Relaxed surfaces of SBa5Pd4 (P-4m2)

Miller indices refer to the conventional cell with roughly a = 4.5 Å, c = 15.6 Å. A slab's termination, or an adsorbate's site, needn't be the most stable one. Unless it was free, the lattice is the bulk crystal's, which may come from another functional.

A (001) slab (5 Ba, 4 Pd and 1 S atoms), relaxed in r2SCAN:
10
Lattice="4.4999 0 0 0 4.4999 0 0 0 28.7046" pbc="T T F"
Ba 0 2.25 7.81
Pd 2.25 0 8.745
Pd 2.25 2.25 10.372
Ba 0 0 11.189
S 0 0 14.352
Ba 2.25 2.25 14.352
Ba 0 0 17.516
Pd 2.25 2.25 18.333
Pd 0 2.25 19.96
Ba 2.25 0 20.895
